Relaxed structures: P4/nmm LiOH(001) on Fm-3m HfO2(110)

3 cells of LiOH(001) on 2 of HfO2(110), with [100] along [1-10]; the film is strained by +1.7% and −4.2% in the plane and +1.5% along its normal. The learned potential PET-MAD placed the film on the substrate, for up to three pairs of terminations. DFT then relaxed up to 6 Å on each side of the interface, with the rest of the substrate held and the rest of the film rigid, and the same atoms of each slab alone.

The interface (30 H, 22 Hf, 30 Li and 74 O atoms), relaxed in r2SCAN+rVV10:
156
Lattice="3.5624 0 0 0 10.0759 0 0 0 53.76" pbc="T T F"
O 1.782 1.212 7.29
O 1.782 3.824 7.287
O 1.782 6.25 7.29
O 1.782 8.862 7.287
Hf 0.001 5.034 7.545
Hf 0.001 10.072 7.545
Hf 1.783 2.517 8.942
Hf 1.783 7.554 8.942
O 0.001 1.262 9.114
O 0.002 3.763 9.113
O 0.001 6.3 9.114
O 0.002 8.801 9.113
O 1.782 1.262 10.894
O 1.782 3.783 10.894
O 1.782 6.3 10.894
O 1.782 8.821 10.894
Hf 3.561 0 10.966
Hf 3.561 5.038 10.966
O 0 1.259 12.68
Hf 1.781 2.519 12.68
O 0 3.779 12.68
O 0 6.297 12.68
Hf 1.781 7.557 12.68
O 0 8.816 12.68
Hf 0 0 14.461
O 1.781 1.259 14.461
O 1.781 3.779 14.461
Hf 0 5.038 14.461
O 1.781 6.297 14.461
O 1.781 8.816 14.461
O 0 1.259 16.242
Hf 1.781 2.519 16.242
O 0 3.779 16.242
O 0 6.297 16.242
Hf 1.781 7.557 16.242
O 0 8.816 16.242
Hf 0 0 18.023
O 1.781 1.259 18.023
O 1.781 3.779 18.023
Hf 0 5.038 18.023
O 1.781 6.297 18.023
O 1.781 8.816 18.023
O 0 1.259 19.804
Hf 1.781 2.519 19.804
O 0 3.779 19.804
O 0 6.297 19.804
Hf 1.781 7.557 19.804
O 0 8.816 19.804
Hf 0.001 0.023 21.538
Hf 0 5.075 21.538
O 1.776 1.477 21.614
O 1.782 3.998 21.58
O 1.784 6.518 21.621
O 1.782 9.037 21.574
O 3.552 1.075 23.388
O 0.004 3.596 23.397
O 0.005 6.128 23.386
O 0.006 8.615 23.399
Hf 1.78 2.436 23.522
Hf 1.784 7.471 23.557
Hf 0.056 4.934 25.006
Hf 0.054 9.964 25.018
O 1.739 1.25 25.198
O 1.786 3.783 25.187
O 1.783 6.238 25.224
O 1.79 8.857 25.217
H 2.532 1.133 26.517
H 2.741 7.406 26.509
H 2.527 3.818 26.599
O 3.179 0.675 27.156
O 3.194 4.238 27.219
O 3.113 7.497 27.4
Li 1.299 7.5 28.032
Li 1.329 0.72 28.052
Li 3.22 2.44 28.133
Li 1.328 4.189 28.149
Li 3.085 5.867 28.294
Li 3.073 9.138 28.253
O 1.425 2.438 28.878
O 1.288 9.208 29.031
O 1.3 5.803 29.068
H 1.457 2.406 29.84
H 1.311 5.859 30.026
H 1.3 9.184 29.99
H 3.032 0.721 30.489
H 3.024 4.199 30.489
H 3.019 7.507 30.487
O 3.015 0.783 31.448
O 3.015 4.142 31.448
O 3.015 7.501 31.448
Li 1.234 0.783 32.264
Li 1.234 4.142 32.264
Li 1.234 7.501 32.264
Li 3.015 2.463 32.356
Li 3.015 5.821 32.356
Li 3.015 9.18 32.356
O 1.234 2.462 33.172
O 1.234 5.821 33.172
O 1.234 9.18 33.172
H 1.234 2.463 34.136
H 1.234 5.822 34.136
H 1.234 9.181 34.136
H 3.015 0.784 34.632
H 3.015 4.143 34.632
H 3.015 7.501 34.632
O 3.015 0.783 35.595
O 3.015 4.142 35.595
O 3.015 7.501 35.595
Li 1.234 0.783 36.412
Li 1.234 4.142 36.412
Li 1.234 7.501 36.412
Li 3.015 2.463 36.504
Li 3.015 5.821 36.504
Li 3.015 9.18 36.504
O 1.234 2.462 37.32
O 1.234 5.821 37.32
O 1.234 9.18 37.32
H 1.234 2.463 38.284
H 1.234 5.822 38.284
H 1.234 9.181 38.284
H 3.015 0.784 38.779
H 3.015 4.143 38.779
H 3.015 7.501 38.779
O 3.015 0.783 39.743
O 3.015 4.142 39.743
O 3.015 7.501 39.743
Li 1.234 0.783 40.559
Li 1.234 4.142 40.559
Li 1.234 7.501 40.559
Li 3.015 2.463 40.651
Li 3.015 5.821 40.651
Li 3.015 9.18 40.651
O 1.234 2.462 41.468
O 1.234 5.821 41.468
O 1.234 9.18 41.468
H 1.224 2.459 42.427
H 1.224 5.817 42.427
H 1.224 9.176 42.427
H 2.999 0.778 42.923
H 2.999 4.137 42.923
H 2.999 7.496 42.923
O 3.014 0.786 43.883
O 3.014 4.144 43.883
O 3.014 7.503 43.883
Li 1.231 0.785 44.685
Li 1.231 4.143 44.685
Li 1.231 7.502 44.685
Li 3.012 2.465 44.805
Li 3.012 5.824 44.805
Li 3.012 9.182 44.805
O 1.233 2.463 45.604
O 1.233 5.822 45.604
O 1.233 9.181 45.604
H 1.23 2.461 46.559
H 1.23 5.819 46.559
H 1.23 9.178 46.559

The strained slab of P4/nmm LiOH(001) alone (30 H, 30 Li and 30 O atoms), relaxed in r2SCAN+rVV10:
90
Lattice="3.5624 0 0 0 10.0759 0 0 0 33.6" pbc="T T F"
H 3.106 0.787 6.679
H 3.106 4.145 6.676
H 3.108 7.511 6.678
O 3.107 0.789 7.636
O 3.107 4.148 7.633
O 3.107 7.508 7.635
Li 1.325 0.79 8.432
Li 1.326 4.149 8.429
Li 1.325 7.508 8.431
Li 3.109 5.828 8.548
Li 3.109 2.469 8.55
Li 3.108 9.186 8.553
O 1.329 2.47 9.353
O 1.329 5.828 9.352
O 1.329 9.187 9.355
H 1.318 2.467 10.313
H 1.317 5.823 10.312
H 1.317 9.182 10.316
H 3.012 0.784 10.832
H 3.013 4.142 10.832
H 3.011 7.5 10.832
O 3.023 0.787 11.792
O 3.023 4.146 11.792
O 3.023 7.504 11.792
Li 1.242 0.787 12.608
Li 1.242 4.146 12.608
Li 1.242 7.504 12.608
Li 3.023 2.466 12.7
Li 3.023 5.825 12.7
Li 3.023 9.184 12.7
O 1.242 2.466 13.516
O 1.242 5.825 13.516
O 1.242 9.183 13.516
H 1.241 2.467 14.48
H 1.241 5.826 14.48
H 1.241 9.184 14.48
H 3.022 0.788 14.976
H 3.022 4.146 14.976
H 3.022 7.505 14.976
O 3.023 0.787 15.94
O 3.023 4.146 15.94
O 3.023 7.504 15.94
Li 1.242 0.787 16.756
Li 3.023 2.466 16.848
Li 1.242 4.146 16.756
Li 3.023 5.825 16.848
Li 1.242 7.504 16.756
Li 3.023 9.184 16.848
O 1.242 2.466 17.664
O 1.242 5.825 17.664
O 1.242 9.183 17.664
H 1.241 2.467 18.628
H 1.241 5.826 18.628
H 1.241 9.184 18.628
H 3.022 0.788 19.123
H 3.022 4.146 19.123
H 3.022 7.505 19.123
O 3.023 0.787 20.087
O 3.023 4.146 20.087
O 3.023 7.504 20.087
Li 1.242 0.787 20.903
Li 1.242 4.146 20.903
Li 1.242 7.504 20.903
Li 3.023 2.466 20.995
Li 3.023 5.825 20.995
Li 3.023 9.184 20.995
O 1.242 2.466 21.812
O 1.242 5.825 21.812
O 1.242 9.183 21.812
H 1.232 2.462 22.771
H 1.232 5.821 22.771
H 1.232 9.18 22.771
H 3.007 0.782 23.267
H 3.007 4.141 23.267
H 3.007 7.499 23.267
O 3.022 0.789 24.227
O 3.022 4.148 24.227
O 3.022 7.507 24.227
Li 1.239 0.788 25.029
Li 1.239 4.147 25.029
Li 1.239 7.505 25.029
Li 3.02 2.468 25.149
Li 3.02 5.827 25.149
Li 3.02 9.186 25.149
O 1.241 2.467 25.948
O 1.241 5.826 25.948
O 1.241 9.184 25.948
H 1.237 2.464 26.904
H 1.237 5.823 26.904
H 1.237 9.181 26.904
